Relaxed crystal structures

CeHf3O8 (P1), relaxed in r2SCAN:
{"group": "P1", "cell": {"a": 5.154, "b": 5.175, "c": 5.311, "alpha": 91.42, "beta": 90.39, "gamma": 91.58}, "sites": [["Ce", "1a", 0, 0, 0], ["Hf", "1a", 0.0246, 0.5139, 0.4563], ["Hf", "1a", 0.4815, 0.5132, 0.9538], ["Hf", "1a", 0.4838, 0.0194, 0.513], ["O", "1a", 0.2192, 0.2694, 0.705], ["O", "1a", 0.244, 0.7559, 0.74], ["O", "1a", 0.2951, 0.7592, 0.2535], ["O", "1a", 0.2996, 0.2706, 0.2233], ["O", "1a", 0.6626, 0.1782, 0.8456], ["O", "1a", 0.7218, 0.6904, 0.6495], ["O", "1a", 0.8116, 0.6293, 0.1434], ["O", "1a", 0.8166, 0.1615, 0.365]]}

HfTi2O6 (C2/m), relaxed in r2SCAN:
{"group": "C2/m", "cell": {"a": 10.635, "b": 3.885, "c": 11.46, "beta": 110.45}, "sites": [["Hf", "4i", 0.8796, 0, 0.0501], ["Ti", "4i", 0.8699, 0, 0.3782], ["Ti", "4i", 0.8682, 0, 0.6996], ["O", "4i", 0.0873, 0, 0.1198], ["O", "4i", 0.6681, 0, 0.9704], ["O", "4i", 0.0825, 0, 0.4468], ["O", "4i", 0.6729, 0, 0.3126], ["O", "4i", 0.0747, 0, 0.7625], ["O", "4i", 0.6724, 0, 0.6361]]}

Mn2HfO7 (Pa-3), relaxed in r2SCAN:
{"group": "Pa-3", "cell": {"a": 8.777}, "sites": [["Hf", "4a", 0, 0, 0], ["Mn", "8c", 0.3874, 0.3874, 0.3874], ["O", "4b", 0.5, 0.5, 0.5], ["O", "24d", 0.2072, 0.4092, 0.4399]]}

HfV2O7 (P21/c), relaxed in r2SCAN:
{"group": "P2_1/c", "cell": {"a": 5.649, "b": 14.203, "c": 10.721, "beta": 121.32}, "sites": [["Hf", "4e", 0.1045, 0.1438, 0.3482], ["V", "4e", 0.2972, 0.6999, 0.5482], ["V", "4e", 0.4416, 0.0228, 0.7052], ["O", "4e", 0.0946, 0.6873, 0.3656], ["O", "4e", 0.1888, 0.5394, 0.2065], ["O", "4e", 0.1307, 0.7354, 0.1108], ["O", "4e", 0.3, 0.0979, 0.5632], ["O", "4e", 0.3716, 0.5874, 0.6301], ["O", "4e", 0.4044, 0.2538, 0.9098], ["O", "4e", 0.341, 0.0511, 0.3097]]}

HfV2O7 (R-3m), relaxed in r2SCAN:
{"group": "R-3m", "cell": {"a": 5.669, "c": 21.111}, "sites": [["Hf", "3a", 0, 0, 0], ["V", "6c", 0, 0, 0.4165], ["O", "3b", 0, 0, 0.5], ["O", "18h", 0.8383, 0.1617, 0.3899]]}

HfV2O7 (P63/mmc), relaxed in r2SCAN:
{"group": "P6_3/mmc", "cell": {"a": 5.672, "c": 14.064}, "sites": [["Hf", "2a", 0, 0, 0], ["V", "4f", "1/3", "2/3", 0.1247], ["O", "2c", "1/3", "2/3", 0.25], ["O", "12k", 0.1716, 0.3432, 0.0848]]}
